Relaxed structures: Ca0.5Pb0.5Zr0.5Ge0.5O3/LaAl0.5Sc0.5O3 on Ca0.5Pb0.5Zr0.5Ge0.5O3(001)

Each layer is strained to the substrate's lattice, and an alloy is one ordered cell. In a superlattice, the layers' middles were held while the interfaces relaxed.

Bulk Ca0.5Pb0.5Zr0.5Ge0.5O3, strained in its (001) plane, started from a⁻a⁻c⁻ tilts (Ca0.5Pb0.5Zr0.5Ge0.5O3), relaxed in r2SCAN:
{"group": "P-1", "cell": {"a": 5.555, "b": 5.555, "c": 7.872, "alpha": 90.26, "beta": 90.4, "gamma": 90.0}, "sites": [["Ca", "2i", 0.0257, 0.4973, 0.7522], ["Ge", "1b", 0, 0, 0.5], ["Ge", "1e", 0.5, 0.5, 0], ["O", "2i", 0.0109, 0.9322, 0.7383], ["O", "2i", 0.2087, 0.7318, 0.4609], ["O", "2i", 0.2264, 0.7029, 0.0363], ["O", "2i", 0.2581, 0.218, 0.5248], ["O", "2i", 0.2836, 0.2397, 0.9759], ["O", "2i", 0.4712, 0.5487, 0.7617], ["Pb", "2i", 0.4887, 0.9917, 0.251], ["Zr", "1a", 0, 0, 0], ["Zr", "1h", 0.5, 0.5, 0.5]]}

Bulk LaAl0.5Sc0.5O3, strained in its (001) plane, started from a⁻a⁻c⁺ tilts (LaAl0.5Sc0.5O3), relaxed in r2SCAN:
{"group": "P2_1/c", "cell": {"a": 5.555, "b": 5.555, "c": 9.589, "beta": 125.13}, "sites": [["Al", "2d", 0.5, 0, 0.5], ["La", "4e", 0.2571, 0.023, 0.7508], ["O", "4e", 0.1868, 0.0119, 0.2606], ["O", "4e", 0.2742, 0.7136, 0.0391], ["O", "4e", 0.3273, 0.2322, 0.0395], ["Sc", "2a", 0, 0, 0]]}

Bulk LaAl0.5Sc0.5O3, strained in its (001) plane, started from a⁻a⁻c⁻ tilts (LaAl0.5Sc0.5O3), relaxed in r2SCAN:
{"group": "P-1", "cell": {"a": 5.525, "b": 5.525, "c": 5.555, "alpha": 60.38, "beta": 60.37, "gamma": 60.36}, "sites": [["Al", "1a", 0, 0, 0], ["La", "2i", 0.2503, 0.2557, 0.2413], ["O", "2i", 0.1931, 0.2859, 0.7991], ["O", "2i", 0.2386, 0.8385, 0.6823], ["O", "2i", 0.2884, 0.7257, 0.1908], ["Sc", "1h", 0.5, 0.5, 0.5]]}

A superlattice of the two layers (6 Al, 5 Ca, 5 Ge, 13 La, 72 O, 6 Pb, 7 Sc and 6 Zr atoms), relaxed in r2SCAN:
120
Lattice="5.555 0 0 0 5.555 0 0.0205 -0.1535 47.1342" pbc="T T T"
Zr 5.499 0.001 0.08
O 4.519 3.746 0.088
O 3.708 0.925 0.333
Pb 5.529 2.751 2.014
O 2.441 3.018 1.993
O 0.39 5.427 2.115
Ca 2.754 5.396 2.166
O 4.075 1.137 3.685
O 4.345 4.095 3.772
Zr 2.773 2.741 3.987
Ge 5.551 5.524 3.988
O 1.235 1.371 4.165
O 1.482 4.363 4.331
O 5.148 0.018 5.837
Pb 0.029 2.802 5.921
Ca 2.742 0.104 5.971
O 3.033 2.575 6.035
O 1.616 4.244 7.586
O 1.296 1.522 7.682
Ge 2.742 2.722 7.872
Zr 5.519 5.499 7.872
O 4.188 3.921 8.061
O 3.867 1.199 8.158
O 2.463 2.869 9.747
Pb 5.464 2.645 9.847
Ca 2.748 5.342 9.824
O 0.331 5.424 9.932
O 4.014 1.078 11.501
O 4.29 4.04 11.613
Zr 2.724 2.694 11.808
Ge 5.501 5.471 11.808
O 1.158 1.348 12.003
O 1.434 4.309 12.115
O 5.117 -0.037 13.684
Ca 2.7 0.045 13.791
Pb 5.539 2.742 13.769
O 2.985 2.519 13.868
O 1.591 4.198 15.447
O 1.251 1.471 15.539
Ge 2.705 2.662 15.725
Zr 5.487 5.445 15.744
O 4.164 3.852 15.933
O 3.827 1.134 16.018
O 2.414 2.797 17.574
Pb 5.417 2.602 17.715
Ca 2.716 5.276 17.667
O 0.293 5.365 17.799
O 3.996 1.031 19.366
O 4.178 4.034 19.446
Zr 2.676 2.617 19.62
Ge 5.448 5.401 19.699
O 1.163 1.221 19.9
O 1.342 4.195 19.957
O 2.974 2.515 21.631
O 5.08 5.421 21.603
La 2.659 5.473 21.72
Pb 5.501 2.674 21.786
O 1.155 1.258 23.418
O 1.394 4.215 23.372
Al 5.491 5.392 23.647
Sc 2.692 2.611 23.663
O 4.035 1.038 23.922
O 4.264 3.963 23.904
O 0.314 5.431 25.525
La 5.449 2.508 25.58
La 2.724 5.286 25.596
O 2.303 2.697 25.685
O 3.887 1.138 27.235
O 4.186 3.803 27.246
Sc 5.484 5.402 27.548
Al 2.713 2.628 27.551
O 1.235 1.443 27.839
O 1.538 4.117 27.859
O 3.125 2.554 29.416
La 2.683 -0.024 29.495
La 5.529 2.753 29.503
O 5.083 5.336 29.584
O 1.125 1.334 31.141
O 1.418 4.215 31.143
Sc 2.725 2.624 31.45
Al 5.502 5.402 31.45
O 4.032 1.033 31.757
O 4.325 3.914 31.76
O 0.366 -0.087 33.328
La 5.477 2.496 33.404
La 2.769 5.274 33.417
O 2.325 2.69 33.494
O 3.92 1.136 35.062
O 4.213 3.81 35.064
Al 2.743 2.624 35.371
Sc 5.521 5.402 35.371
O 1.273 1.438 35.678
O 1.566 4.112 35.681
O 3.162 2.558 37.249
La 2.718 -0.026 37.325
La 5.565 2.752 37.338
O 5.121 5.335 37.415
O 1.167 1.328 38.963
O 1.441 4.207 38.955
Sc 2.758 2.629 39.264
Al 5.532 5.405 39.258
O 4.073 1.048 39.564
O 4.343 3.928 39.564
O 0.394 -0.103 41.1
La 5.51 2.516 41.186
La 2.789 5.289 41.201
O 2.347 2.703 41.28
O 3.985 1.179 42.791
O 4.205 3.844 42.839
Al 2.769 2.623 43.137
Sc 5.541 5.412 43.104
O 1.329 1.401 43.403
O 1.553 4.083 43.442
O 3.193 2.499 45.009
La 0.021 2.773 45.029
La 2.723 -0.007 45.059
O 5.098 5.37 45.125
O 1.121 1.442 46.684
O 1.605 4.222 46.671
Sc 2.783 2.598 47.101
